Relaxed point defects in AlAgO2 (P63/mmc)

Each is one defect in a periodic cell, named by the atoms that it adds and removes. Nearby atoms may have rearranged, and its site needn't be the most stable one. Unless it was free, the lattice is the bulk crystal's, which may come from another functional.

Al in place of one O atom (Ag24Al25O47, charge +3), loosely relaxed in r2SCAN:
96
Lattice="8.6396 4.9881 0 0 9.9761 0 0 0 12.2603" pbc="T T T"
Al 5.769 4.986 0.022
Al 2.872 9.975 0.022
O 2.862 1.704 0.91
O 0.001 6.619 0.932
O 5.781 6.691 0.911
O 1.365 4.1 0.963
O 4.319 4.175 0.956
O 2.879 6.639 0.952
O 1.415 9.141 0.953
O 7.276 9.09 0.965
O 4.324 9.163 0.956
O 5.762 11.628 0.952
O 7.227 14.13 0.954
Al 0.001 3.271 1.771
Ag 2.83 1.703 3.058
Ag 4.388 4.205 3.071
Ag 0.002 6.626 3.061
Ag 2.948 6.71 3.067
Ag 5.811 6.693 3.059
Ag 1.435 9.099 3.071
Ag 4.253 9.19 3.073
Ag 5.69 11.699 3.07
Ag 7.206 14.086 3.071
Ag 0 1.464 3.161
Ag 1.656 4.313 3.235
Ag 6.988 9.305 3.232
O 2.87 1.659 5.166
O 4.311 4.153 5.159
O 7.2 4.157 5.158
O 2.876 6.64 5.156
O 5.769 6.648 5.165
O 1.438 9.146 5.158
O 4.327 9.141 5.161
O 5.76 11.627 5.16
O 8.638 11.621 5.16
O 0 1.65 5.264
O 1.426 4.146 5.262
O 7.212 9.135 5.259
Al 5.755 4.982 6.123
Al 1.441 7.481 6.116
Al 4.319 7.473 6.117
Al 2.883 9.97 6.124
Al 4.319 12.46 6.117
Al 7.197 12.469 6.116
Al 1.438 2.474 6.169
Al -0.001 4.99 6.181
Al 2.882 4.985 6.157
Al 7.201 7.462 6.169
Al -0.001 9.971 6.156
Al 5.756 9.973 6.157
O 2.895 3.311 7.08
O 1.444 5.838 7.091
O 4.316 5.813 7.073
O 7.178 5.794 7.104
O -0.001 8.308 7.061
O 2.882 8.306 7.065
O 5.745 8.298 7.08
O 8.639 8.309 7.133
O 1.46 10.782 7.104
O 4.322 10.801 7.075
O 7.196 10.825 7.092
O 5.757 13.295 7.066
Ag 2.907 3.341 9.141
Ag -0.001 8.283 9.144
Ag 5.732 8.33 9.142
Ag 1.456 5.818 9.171
Ag 4.337 5.829 9.171
Ag 7.205 5.801 9.195
Ag 2.871 8.314 9.176
Ag 8.638 8.296 9.203
Ag 1.434 10.787 9.196
Ag 4.302 10.817 9.172
Ag 7.183 10.807 9.172
Ag 5.767 13.303 9.176
O 5.784 3.34 11.313
O 2.944 3.4 11.256
O 1.474 5.787 11.295
O 4.366 5.853 11.295
O 0 8.222 11.264
O 2.858 8.327 11.314
O 5.698 8.388 11.256
O 4.276 10.84 11.295
O 7.167 10.775 11.295
O 1.355 0.837 11.374
O 0 3.236 11.378
O 7.285 5.824 11.373
Al 1.616 2.503 12.018
Al 7.025 7.491 12.018
Al 0.001 5.073 12.11
Al 2.951 5.035 12.216
Al 0.001 9.796 12.159
Al 5.69 10.023 12.217
Al 4.356 2.515 12.256
Al 1.453 7.464 12.257
Al 4.286 7.504 12.256
Al 7.188 12.451 12.257

Al in place of one O atom (Ag24Al25O47, charge -1), loosely relaxed in r2SCAN:
96
Lattice="8.6396 4.9881 0 0 9.9761 0 0 0 12.2603" pbc="T T T"
Al 5.763 5.016 0.005
Al 2.886 10.004 0.008
O 1.346 4.182 0.69
O 7.317 9.182 0.707
O 0.006 6.63 0.793
O 2.897 1.714 0.888
O 4.33 4.184 0.901
O 2.868 6.667 0.881
O 5.744 6.697 0.876
O 1.437 9.14 0.941
O 4.321 9.176 0.907
O 5.782 11.653 0.888
O 7.213 14.127 0.941
Al 0.029 3.916 1.902
Ag 8.614 6.662 2.838
Ag 0.003 6.382 3.047
Ag 2.818 1.695 3.062
Ag 4.435 4.155 3.061
Ag 2.894 6.658 3.053
Ag 5.785 6.655 3.058
Ag 1.388 9.116 3.066
Ag 4.209 9.165 3.063
Ag 5.76 11.622 3.059
Ag 7.249 14.09 3.068
Ag 1.784 4.225 3.412
Ag 6.859 9.134 3.386
O 4.309 4.12 5.216
O 2.87 6.61 5.216
O 5.745 6.615 5.226
O 8.633 6.618 5.204
O 1.44 9.117 5.165
O 4.322 9.113 5.209
O 2.882 11.606 5.215
O 5.76 11.598 5.212
O 8.635 11.606 5.235
O 7.19 14.104 5.169
O 1.42 4.11 5.47
O 7.209 9.104 5.454
Al 5.749 4.953 6.137
Al 4.301 7.442 6.141
Al 1.43 7.461 6.12
Al 2.881 9.944 6.132
Al 4.33 12.431 6.14
Al 7.203 12.448 6.121
Al 8.635 14.952 6.111
Al 1.425 2.432 6.188
Al 2.877 4.949 6.214
Al 7.201 7.422 6.186
Al 5.754 9.939 6.206
Al 8.633 9.95 6.239
O 2.935 3.253 7.142
O 1.437 5.848 7.139
O 4.308 5.779 7.112
O 7.182 5.76 7.103
O 5.697 8.248 7.141
O 2.862 8.295 7.082
O 1.449 10.75 7.099
O 4.322 10.768 7.104
O 7.193 10.832 7.138
O 5.773 13.275 7.086
O 8.637 13.304 7.065
O 8.629 8.216 7.198
Ag 1.463 5.841 9.149
Ag 0.002 8.32 9.146
Ag 7.177 10.831 9.148
Ag 2.907 3.319 9.177
Ag 5.769 3.336 9.177
Ag 4.331 5.819 9.186
Ag 7.201 5.799 9.217
Ag 2.875 8.326 9.175
Ag 5.734 8.312 9.181
Ag 8.636 8.255 9.189
Ag 1.441 10.786 9.213
Ag 4.309 10.809 9.186
O 0.003 3.216 11.229
O 2.946 3.369 11.245
O 1.492 5.868 11.184
O 7.156 10.858 11.184
O 5.792 3.375 11.283
O 4.34 5.851 11.27
O 0.006 8.327 11.252
O 2.86 8.366 11.284
O 5.709 8.362 11.254
O 4.304 10.842 11.28
O 1.372 0.864 11.384
O 7.28 5.853 11.389
Al 0.003 5.076 11.908
Al 1.556 2.539 12.102
Al 7.095 7.529 12.12
Al 4.361 2.526 12.234
Al 2.913 5.031 12.216
Al 1.447 7.495 12.223
Al 4.291 7.515 12.232
Al 0.005 9.884 12.233
Al 5.74 10.019 12.218
Al 7.204 12.483 12.224

Al in place of one O atom (Ag24Al25O47, charge +2, atomic moments summing to 0.7 μB), loosely relaxed in r2SCAN:
96
Lattice="8.6396 4.9881 0 0 9.9761 0 0 0 12.2603" pbc="T T T"
Al 5.759 5.017 0.024
Al 2.864 10.001 0.026
O 7.249 9.132 0.821
O 2.867 1.723 0.929
O 1.349 4.136 0.885
O 2.861 6.658 0.944
O 5.763 6.717 0.915
O 8.628 11.619 0.875
O 5.761 11.651 0.937
O 4.311 4.197 0.959
O 7.214 4.171 0.951
O 1.409 9.151 0.954
O 4.313 9.18 0.953
Al 8.579 8.528 1.847
Ag 8.638 11.541 3.036
Ag 0.01 1.55 3.057
Ag 2.832 1.7 3.066
Ag 4.419 4.219 3.07
Ag 2.935 6.71 3.061
Ag 5.826 6.711 3.058
Ag 1.406 9.102 3.07
Ag 4.219 9.187 3.069
Ag 5.697 11.727 3.06
Ag 7.235 14.103 3.069
Ag 1.723 4.295 3.279
Ag 6.901 9.335 3.331
O 0.013 1.616 5.236
O 4.322 4.12 5.161
O 0.009 6.6 5.174
O 2.885 6.604 5.156
O 5.775 6.619 5.17
O 1.453 9.113 5.157
O 4.343 9.109 5.165
O 2.888 11.604 5.174
O 5.774 11.59 5.164
O 7.208 14.101 5.157
O 1.443 4.107 5.318
O 7.224 9.092 5.354
Al 5.767 4.95 6.122
Al 4.325 7.437 6.119
Al 1.446 7.45 6.11
Al 0.012 9.947 6.137
Al 2.894 9.936 6.126
Al 4.337 12.426 6.122
Al 7.213 12.439 6.111
Al 1.448 2.436 6.174
Al 2.892 4.945 6.173
Al 0.014 4.952 6.199
Al 7.218 7.424 6.178
Al 5.771 9.934 6.189
O 2.925 3.268 7.1
O 1.457 5.816 7.1
O 4.325 5.778 7.075
O 7.189 5.762 7.099
O 0.011 8.287 7.055
O 2.888 8.273 7.064
O 5.733 8.25 7.104
O 1.472 10.748 7.102
O 4.335 10.765 7.083
O 7.209 10.811 7.107
O 5.772 13.265 7.066
O 0.021 3.266 7.158
Ag 0.001 8.297 9.14
Ag 0.004 3.293 9.196
Ag 2.907 3.331 9.162
Ag 5.766 3.328 9.177
Ag 1.462 5.824 9.158
Ag 4.334 5.821 9.178
Ag 7.203 5.8 9.201
Ag 2.871 8.315 9.177
Ag 5.727 8.318 9.153
Ag 1.437 10.79 9.21
Ag 4.302 10.812 9.182
Ag 7.18 10.816 9.157
O 5.675 8.385 11.244
O 7.147 10.83 11.242
O 0.002 3.262 11.305
O 2.932 3.398 11.269
O 5.77 3.372 11.311
O 1.475 5.828 11.255
O 4.346 5.864 11.3
O 2.847 8.353 11.312
O 4.274 10.854 11.301
O 8.632 13.267 11.257
O 1.354 0.871 11.394
O 7.271 5.857 11.38
Al 7.043 7.532 12.042
Al 8.625 10.076 12.019
Al 1.575 2.541 12.084
Al 2.922 5.043 12.221
Al 1.437 7.488 12.246
Al 5.702 10.03 12.217
Al 7.182 12.48 12.242
Al 8.632 14.835 12.184
Al 4.345 2.534 12.255
Al 4.277 7.522 12.251

Al in place of one Ag atom (Ag23Al25O48, charge +2), loosely relaxed in r2SCAN:
96
Lattice="8.6396 4.9881 0 0 9.9761 0 0 0 12.2603" pbc="T T T"
Al 1.465 2.509 0.023
Al 4.329 2.503 0.001
Al 2.89 4.995 0.001
Al 5.764 4.992 0.011
Al 1.438 7.471 0.001
Al 4.308 7.492 0
Al 7.172 7.499 0.021
Al 0.001 9.948 0.024
Al 2.875 9.979 0.01
Al 5.746 9.983 0
Al 8.638 9.971 0.01
Al 7.199 12.458 0.001
O 2.88 1.67 0.981
O 1.444 4.154 0.985
O 4.324 4.162 0.967
O 2.879 6.651 0.964
O 5.758 6.659 0.98
O 1.434 9.141 0.982
O 7.193 9.143 0.98
O 4.313 9.15 0.963
O 5.758 11.641 0.964
O 8.638 11.633 0.965
O 7.206 14.132 0.985
O 0.001 1.662 1.251
Al 0.004 1.663 3.062
Ag 2.847 1.664 3.062
Ag 1.421 4.122 3.062
Ag 4.322 4.16 3.063
Ag 7.22 4.191 3.062
Ag 0 6.649 3.063
Ag 2.876 6.644 3.063
Ag 5.793 6.652 3.062
Ag 4.318 9.148 3.063
Ag 7.214 9.117 3.062
Ag 1.426 9.17 3.063
Ag 5.762 11.645 3.063
O 0.002 1.663 4.871
O 2.881 1.668 5.142
O 1.444 4.153 5.139
O 5.759 6.657 5.143
O 1.434 9.14 5.145
O 7.193 9.142 5.143
O 7.206 14.13 5.141
O 4.326 4.16 5.158
O 2.879 6.649 5.163
O 4.313 9.148 5.164
O 5.759 11.64 5.163
O 8.638 11.63 5.158
Al 1.466 2.507 6.1
Al 4.328 2.501 6.125
Al 2.891 4.991 6.124
Al 5.764 4.992 6.114
Al 1.437 7.468 6.125
Al 4.309 7.489 6.126
Al 7.173 7.497 6.102
Al 0.001 9.945 6.104
Al 2.875 9.979 6.115
Al 5.748 9.981 6.125
Al 8.638 9.97 6.115
Al 7.202 12.456 6.125
O 1.399 0.854 7.01
O 0.001 3.277 7.008
O 7.241 5.843 7.008
O 2.883 3.328 7.069
O 5.776 3.336 7.071
O 1.439 5.799 7.072
O 4.335 5.826 7.073
O 2.863 8.321 7.072
O 5.756 8.315 7.069
O 4.305 10.817 7.073
O 7.2 10.789 7.073
O 8.638 13.296 7.07
Ag 1.426 0.84 9.193
Ag 2.881 3.328 9.194
Ag 5.768 3.332 9.193
Ag 1.439 5.811 9.193
Ag 4.325 5.823 9.193
Ag 7.212 5.828 9.193
Ag 2.87 8.318 9.192
Ag 5.757 8.316 9.193
Ag 8.639 8.299 9.192
Ag 4.312 10.812 9.193
Ag 7.198 10.801 9.193
Ag 8.639 13.296 9.194
O 2.884 3.33 11.318
O 5.775 3.338 11.314
O 1.438 5.801 11.314
O 4.335 5.829 11.314
O 2.863 8.323 11.311
O 5.754 8.317 11.315
O 4.303 10.818 11.312
O 7.199 10.791 11.313
O 8.638 13.297 11.319
O 1.399 0.856 11.377
O -0.001 3.279 11.377
O 7.24 5.844 11.378
